Relaxed crystal structures

LiNiS2 (I-42d), relaxed in r2SCAN:
{"group": "I-42d", "cell": {"a": 5.513, "c": 9.819}, "sites": [["Li", "4a", 0, 0, 0], ["Ni", "4b", 0, 0, 0.5], ["S", "8d", 0.2932, 0.25, 0.125]]}
